Relaxed surfaces of TiTa3C4 (I4/mmm)

Miller indices refer to the conventional cell with roughly a = 4.4 Å, c = 8.9 Å. A slab's termination, or an adsorbate's site, needn't be the most stable one. Unless it was free, the lattice is the bulk crystal's, which may come from another functional.

A (001) slab (12 C, 9 Ta and 3 Ti atoms), relaxed in r2SCAN with the first 8 atoms held:
24
Lattice="4.4323 0 0 0 4.4323 0 0 0 25.9983" pbc="T T F"
Ta 0 0 11.881
C 2.216 0 11.881
C 0 2.216 11.881
Ti 2.216 2.216 11.881
C 0 0 14.118
Ta 2.216 0 14.096
Ta 0 2.216 14.096
C 2.216 2.216 14.074
C 2.216 0 7.414
C 0 2.216 7.414
Ti 0 0 7.557
Ta 2.216 2.216 7.565
C 0 0 9.637
Ta 2.216 0 9.686
Ta 0 2.216 9.686
C 2.216 2.216 9.664
Ti 0 0 16.274
C 2.216 0 16.326
C 0 2.216 16.326
Ta 2.216 2.216 16.288
Ta 2.216 0 18.391
Ta 0 2.216 18.391
C 0 0 18.555
C 2.216 2.216 18.598
